Relaxed surfaces of ZrMo3O8 (P3m1)

Miller indices refer to the conventional cell with roughly a = 5.8 Å, c = 4.8 Å. A slab's termination, or an adsorbate's site, needn't be the most stable one. Unless it was free, the lattice is the bulk crystal's, which may come from another functional.

A (0001) slab (9 Mo, 24 O and 3 Zr atoms), relaxed in r2SCAN with the first 12 atoms held:
36
Lattice="5.7073 0 0 -2.8537 4.9427 0 0 0 28.8486" pbc="T T F"
O 0 0 12.424
O -1.418 2.476 12.736
O 1.418 2.476 12.736
O 0 4.933 12.736
Mo 0 1.464 13.825
Mo -1.586 4.211 13.825
Mo 1.586 4.211 13.825
O 0 3.295 14.771
O 1.435 0.829 15.033
O 4.272 0.829 15.033
O 2.854 3.285 15.033
Zr 2.854 1.648 16.424
O 2.853 4.613 7.546
O -1.334 2.443 7.996
O 1.331 2.444 7.994
O -0.001 4.89 7.971
Mo -0.002 1.442 8.938
Mo 1.472 4.147 8.866
Mo -1.471 4.151 8.864
O -0.001 3.224 9.97
O 2.851 3.277 10.064
O 1.435 0.76 10.161
O 4.27 0.76 10.161
Zr 2.853 1.653 11.418
O 2.849 4.94 17.493
O 2.844 0.114 17.89
O 1.521 2.406 17.89
O 4.166 2.405 17.896
Mo -0.015 1.413 18.933
Mo -1.637 4.224 18.933
Mo 1.605 4.221 18.913
Zr 2.807 1.621 19.691
O -0.015 3.286 19.812
O 1.239 0.716 20.414
O 4.402 0.72 20.366
O 2.826 3.452 20.366

A (11-20) slab (12 Mo, 32 O and 4 Zr atoms), relaxed in r2SCAN with the first 18 atoms held:
48
Lattice="4.9241 0 0 0 9.8854 0 0 0 26.4319" pbc="T T F"
O 1.349 0.01 11.789
O 3.384 1.648 11.789
Mo 2.438 3.479 11.789
O 1.038 4.943 11.789
O 3.646 6.6 11.789
Zr 0.114 8.238 11.789
Mo 2.438 5.674 13.057
O 1.349 2.466 13.207
O 3.646 4.114 13.225
O 1.349 7.409 13.225
O 3.646 9.057 13.207
Mo 2.438 0.732 13.375
O 1.038 0 14.643
O 3.646 1.658 14.643
Zr 0.114 3.295 14.643
O 1.349 4.953 14.643
O 3.384 6.59 14.643
Mo 2.438 8.422 14.643
O 2.845 9.066 7.267
O 1.041 2.281 7.42
Mo 2.23 0.927 7.834
O 3.592 1.761 8.797
O 0.998 9.813 8.946
O 3.368 6.733 9.035
Mo 2.529 8.408 9.045
Zr 0.223 3.32 9.062
O 1.255 4.937 9.05
Mo 2.407 0.724 10.232
O 3.603 4.097 10.284
O 1.321 7.433 10.291
O 3.794 9.093 10.311
O 1.272 2.444 10.454
Mo 2.412 5.663 10.468
Mo 2.412 0.72 15.964
O 1.272 7.387 15.978
O 1.321 2.49 16.141
O 3.794 4.151 16.121
O 3.603 9.039 16.148
Mo 2.407 5.667 16.2
O 3.368 1.791 17.396
Mo 2.529 3.465 17.386
Zr 0.223 8.263 17.37
O 1.255 9.88 17.381
O 0.998 4.87 17.486
O 3.592 6.704 17.635
Mo 2.23 5.87 18.598
O 1.041 7.224 19.012
O 2.845 4.123 19.165

A (0001) slab (18 Mo, 48 O and 6 Zr atoms), relaxed in r2SCAN with the first 26 atoms held:
72
Lattice="5.7073 0 0 0 9.8854 0 0 0 29.7724" pbc="T T F"
Zr 2.854 1.648 12.424
Zr 0 6.59 12.424
O 0 0 13.348
O 2.854 4.943 13.348
O 1.418 2.476 13.659
O 4.289 2.476 13.659
O 0 4.933 13.659
O 1.435 7.419 13.659
O 4.272 7.419 13.659
O 2.854 9.875 13.659
Mo 0 1.464 14.749
Mo 1.586 4.211 14.749
Mo 4.121 4.211 14.749
Mo 2.854 6.406 14.749
Mo 1.267 9.154 14.749
Mo 4.44 9.154 14.749
O 0 3.295 15.695
O 2.854 8.238 15.695
O 1.435 0.829 15.956
O 4.272 0.829 15.956
O 2.854 3.285 15.956
O 1.418 5.771 15.956
O 4.289 5.771 15.956
O 0 8.228 15.956
Zr 2.854 1.648 17.348
Zr 0 6.59 17.348
O 1.31 2.81 8.522
O 4.397 2.81 8.522
O 0 5.179 8.722
O 0 0.246 8.818
O 1.383 7.528 8.751
O 4.324 7.528 8.751
O 2.854 9.743 8.771
O 2.854 5.169 8.953
Zr 2.854 1.75 9.115
Mo 0 2.124 9.86
Mo 1.237 4.333 9.882
Mo 4.47 4.333 9.882
Mo 2.854 6.969 9.883
Mo 1.297 8.976 9.917
Mo 4.41 8.976 9.917
O 2.854 3.272 10.748
O 1.503 1.091 10.799
O 4.204 1.091 10.799
O 1.462 5.914 11.054
O 4.245 5.914 11.054
O 2.854 8.53 11.186
O 0 3.535 11.288
O 0 8.334 11.25
O 0 9.882 18.27
O 2.854 4.919 18.357
O 1.408 2.545 18.513
O 4.3 2.545 18.513
O 2.854 9.816 18.495
O 1.299 7.302 18.844
O 4.409 7.302 18.844
O 0 5.112 18.891
Mo 0 1.485 19.674
Mo 1.294 9.3 19.715
Mo 4.413 9.3 19.715
Mo 1.634 4.086 19.76
Mo 4.073 4.086 19.76
Mo 2.854 6.328 19.789
Zr 0 6.605 20.6
O 2.854 8.254 20.64
O 0 3.261 20.672
O 1.426 0.89 20.833
O 4.281 0.89 20.833
O 2.854 3.209 20.906
O 0 8.495 21.065
O 1.561 5.592 21.158
O 4.146 5.592 21.158

A (01-11) slab (24 Mo, 64 O and 8 Zr atoms), relaxed in r2SCAN with the first 38 atoms held:
96
Lattice="7.5379 0 0 3.2167 10.5651 0 0 0 28.9537" pbc="T T F"
O 2.382 2.525 12.292
O 8.846 5.15 12.292
O 7.759 7.808 12.292
O 6.685 10.433 12.292
Mo 0.633 1.628 12.538
Mo 6.97 4.565 12.538
Mo 6.01 6.911 12.538
Mo 4.81 9.847 12.538
Zr 3.291 4.429 12.7
Zr 8.668 9.712 12.7
O 6.259 1.028 12.99
O 5.185 3.653 12.99
O 4.098 6.31 12.99
O 3.024 8.935 12.99
O 7.588 3.104 13.854
O 5.428 8.386 13.854
O 1.295 0.53 14.047
O 6.672 5.812 14.047
O 3.895 1.593 14.518
Mo 5.769 2.36 14.477
O 9.272 6.875 14.518
Mo 3.609 7.642 14.477
O 3.011 4.315 14.745
O 8.388 9.597 14.745
O 6.685 1.184 15.781
O 5.599 3.841 15.781
O 4.525 6.466 15.781
O 3.438 9.123 15.781
Mo 4.81 0.598 16.026
Mo 3.85 2.944 16.026
Mo 2.649 5.88 16.026
Mo 9.227 8.227 16.026
Zr 1.13 0.462 16.189
Zr 6.508 5.745 16.189
O 1.937 2.343 16.479
O 8.402 4.969 16.479
O 7.315 7.626 16.479
O 6.241 10.251 16.479
O 2.958 4.275 7.554
O 9.56 6.928 7.702
O 4.149 1.638 7.829
O 8.577 9.604 7.785
O 5.582 3.795 8.739
O 6.799 1.287 8.771
O 4.524 6.472 8.773
Mo 9.305 8.246 8.835
O 3.546 9.126 8.795
Mo 4.957 0.472 8.918
Mo 3.8 3.326 9.009
Mo 2.925 5.521 8.989
Mo 1.012 0.399 9.071
O 1.82 2.322 9.333
Zr 7.392 3.311 9.347
Zr 5.454 8.111 9.349
O 6.159 10.193 9.292
O 7.417 7.584 9.41
O 8.461 5.025 9.495
O 4.309 1.808 10.347
O 2.242 7.082 10.341
O 8.755 9.852 10.376
O 3.495 4.486 10.613
O 0.572 0.233 11.024
Mo 2.552 1.049 10.962
O 6.068 5.558 11.005
Mo 7.951 6.325 10.994
O 7.275 2.98 11.268
O 5.128 8.26 11.266
O 8.664 9.703 17.342
O 3.255 4.407 17.384
O 4.615 1.887 17.535
O 2.336 7.149 17.548
Mo 1.483 3.64 18.004
O 4.895 8.344 18.011
Mo 6.835 8.977 17.974
O 0.877 0.468 18.212
O 7.113 3.133 18.273
O 6.175 5.619 18.323
O 7.667 7.785 19.245
O 6.749 10.468 19.313
O 2.476 2.485 19.398
O 8.677 5.08 19.354
Zr 4.404 1.814 19.467
Mo 8.114 1.966 19.501
Mo 4.943 9.662 19.541
Zr 9.626 6.866 19.57
Mo 5.687 7.345 19.572
O 3.965 6.491 19.79
Mo 6.603 4.551 19.913
O 6.171 0.901 20.038
O 5.046 3.629 20.107
O 7.581 3.293 20.826
Mo 10.264 10.014 20.942
O 1.09 0.52 20.975
O 6.46 5.91 20.991
O 5.527 8.576 21.015
O 9.664 8.335 21.077

A (11-22) slab (21 Mo, 56 O and 7 Zr atoms), relaxed in r2SCAN with the first 30 atoms held:
84
Lattice="7.5379 0 0 0 9.8854 0 0 0 28.0603" pbc="T T F"
O 0.05 1.648 11.968
O 3.895 0 12.055
Mo 6.01 5.674 12.08
O 0.221 6.6 12.166
Mo 5.769 0.732 12.288
O 4.098 4.953 12.291
O 6.672 4.114 13.104
Mo 4.81 8.422 13.116
O 6.685 9.057 13.092
O 3.011 2.466 13.229
O 3.024 7.409 13.217
Zr 1.13 8.238 13.22
O 5.428 6.59 13.832
Mo 3.85 0.732 13.944
O 1.734 4.943 13.919
O 5.599 1.658 14.03
O 1.937 0.01 14.155
Mo 3.609 5.674 14.152
Mo 2.649 3.479 14.98
O 4.525 4.114 14.957
O 4.512 9.057 14.968
O 0.864 2.466 15.082
Zr 6.508 3.295 15.084
O 0.851 7.409 15.093
O 3.267 1.648 15.696
O 7.111 0 15.783
Mo 1.689 5.674 15.808
O 3.438 6.6 15.894
Mo 1.448 0.732 16.016
O 7.315 4.953 16.019
O 3.621 1.416 6.982
O 5.496 3.524 7.315
O 1.675 2.642 7.597
O 2.02 7.342 7.643
Mo 3.728 3.186 7.669
Zr 7.468 3.493 7.955
O 0.729 0.055 8.248
O 4.625 6.642 8.33
Mo 2.978 5.939 8.356
Mo 2.556 0.873 8.526
O 0.805 5.119 8.528
O 3.577 9.196 9.161
O 3.418 4.175 9.332
Mo 1.608 8.448 9.304
O 7.345 7.477 9.466
O 7.252 2.422 9.555
Zr 5.405 8.169 9.597
O 2.265 6.571 10.064
Mo 0.624 0.679 10.216
O 6.055 4.931 10.166
O 2.355 1.671 10.286
Mo 0.392 5.68 10.423
O 6.243 9.878 10.374
O 1.312 4.124 11.227
O 1.346 9.03 11.197
O 5.183 2.472 11.342
Zr 3.295 3.309 11.328
Mo 6.968 3.487 11.281
O 5.113 7.382 11.343
O 2.404 4.13 16.847
O 6.237 7.421 16.919
Mo 0.482 8.435 16.883
O 2.372 9.085 16.863
O 6.157 2.455 17.011
Zr 4.271 8.105 17.013
O 4.932 4.954 17.614
O 1.098 6.591 17.571
Mo 7.137 0.746 17.654
O 1.304 1.655 17.793
Mo 6.79 5.747 17.918
O 5.084 9.854 17.954
O 0.151 9.089 18.644
Zr 2.126 3.584 18.727
Mo 5.836 3.562 18.763
O 0.15 4.14 18.795
O 3.987 7.324 18.76
O 3.844 2.378 19.041
Mo 4.83 5.715 19.449
Mo 4.805 0.881 19.533
O 6.492 1.63 19.603
O 6.559 6.582 19.604
O 2.972 4.935 19.709
O 5.461 4.161 20.498
O 4.321 0.057 20.912
